Relaxed structures from a DFT study of these cases:
- Cu (Fm-3m)
- pseudomorphic Cu on graphene

They can include metastable forms and reference structures, such as a clean host or a free molecule. Learned potentials proposed many of the starting structures, and made any amorphous part.

Whole layers (C2Cu), relaxed in r2SCAN+rVV10:
3
Lattice="2.4549 0 0 1.2274 2.126 0 0 0 22" pbc="T T F"
C 0 0 1.351
C 1.227 0.709 1.351
Cu 2.455 1.417 4.697

Whole layers (C2Cu), relaxed in r2SCAN+rVV10:
3
Lattice="2.4549 0 0 1.2274 2.126 0 0 0 22" pbc="T T F"
C 0.192 0.119 1.522
C 1.42 0.828 1.523
Cu 1.456 0.825 4.815

Whole layers (C2Cu), relaxed in PBEsol:
3
Lattice="2.4588 0 0 1.2294 2.1294 0 0 0 22.035" pbc="T T F"
C 2.46 0.002 1.564
C 1.23 0.712 1.564
Cu 1.228 0.706 4.865

Whole layers (C2Cu), relaxed in rev-vdW-DF2:
3
Lattice="2.4639 0 0 1.232 2.1338 0 0 0 22.0807" pbc="T T F"
C 2.467 0.006 1.552
C 1.234 0.717 1.553
Cu 1.227 0.699 4.904

Whole layers (C2Cu2), relaxed in r2SCAN+rVV10:
4
Lattice="2.4549 0 0 1.2274 2.126 0 0 0 22" pbc="T T F"
C 1.224 0.701 1.531
C 1.224 2.119 1.53
Cu 1.229 0.714 4.877
Cu 2.457 0.006 6.958

Whole layers (C2Cu2), relaxed in r2SCAN+rVV10:
4
Lattice="2.4549 0 0 1.2274 2.126 0 0 0 22" pbc="T T F"
C 0.156 0.092 1.559
C 1.383 0.801 1.56
Cu 1.378 0.792 4.908
Cu 2.604 1.5 6.99

Whole layers (C2Cu2), relaxed in r2SCAN+rVV10:
4
Lattice="2.4549 0 0 1.2274 2.126 0 0 0 22" pbc="T T F"
C 1.843 0.356 1.345
C 1.843 1.774 1.346
Cu 1.839 1.77 4.692
Cu 1.839 0.352 6.774

Whole layers (C2Cu2), relaxed in r2SCAN+rVV10:
4
Lattice="2.4549 0 0 1.2274 2.126 0 0 0 22" pbc="T T F"
C 0 0 1.331
C 1.227 0.709 1.331
Cu 2.455 1.417 4.742
Cu 0.614 0.354 6.873

Whole layers (C2Cu2), relaxed in PBEsol:
4
Lattice="2.4588 0 0 1.2294 2.1294 0 0 0 22.035" pbc="T T F"
C 2.466 0.019 1.528
C 1.237 0.729 1.528
Cu 1.221 0.69 4.894
Cu 1.22 2.108 6.971

Whole layers (C2Cu2), relaxed in rev-vdW-DF2:
4
Lattice="2.4639 0 0 1.232 2.1338 0 0 0 22.0807" pbc="T T F"
C 2.465 0.004 1.505
C 1.233 0.715 1.506
Cu 1.23 0.706 4.898
Cu 1.23 2.128 7.042

Whole layers (C2Cu3), relaxed in r2SCAN+rVV10:
5
Lattice="2.4549 0 0 1.2274 2.126 0 0 0 22" pbc="T T F"
C 0.008 0.013 1.529
C 1.235 0.722 1.53
Cu 1.222 0.701 4.881
Cu 3.677 2.118 6.951
Cu 1.222 0.701 9.023

Whole layers (C2Cu3), relaxed in r2SCAN+rVV10:
5
Lattice="2.4549 0 0 1.2274 2.126 0 0 0 22" pbc="T T F"
C 1.966 0.56 1.4
C 0.739 1.269 1.401
Cu 3.189 1.279 4.738
Cu 1.963 1.989 6.802
Cu 1.963 0.572 8.868

Whole layers (C2Cu3), relaxed in r2SCAN+rVV10:
5
Lattice="2.4549 0 0 1.2274 2.126 0 0 0 22" pbc="T T F"
C 0.373 0.214 1.419
C 1.6 0.923 1.42
Cu 1.592 0.92 4.766
Cu 0.365 0.212 6.83
Cu 2.82 1.629 8.895

Whole layers (C2Cu3), relaxed in r2SCAN+rVV10:
5
Lattice="2.4549 0 0 1.2274 2.126 0 0 0 22" pbc="T T F"
C 1.724 0.277 1.422
C 1.724 1.694 1.423
Cu 1.715 1.705 4.763
Cu 2.942 0.996 6.828
Cu 1.715 0.288 8.893

Whole layers (C2Cu3), relaxed in PBEsol:
5
Lattice="2.4588 0 0 1.2294 2.1294 0 0 0 22.035" pbc="T T F"
C 0.614 0.356 1.518
C 1.844 1.066 1.518
Cu 0.615 0.354 4.948
Cu 3.074 1.774 7.012
Cu 1.844 1.064 9.077

Whole layers (C2Cu3), relaxed in rev-vdW-DF2:
5
Lattice="2.4639 0 0 1.232 2.1338 0 0 0 22.0807" pbc="T T F"
C 0.602 0.349 1.527
C 1.834 1.06 1.527
Cu 0.625 0.361 4.911
Cu 3.089 1.783 7.023
Cu 1.857 1.072 9.135
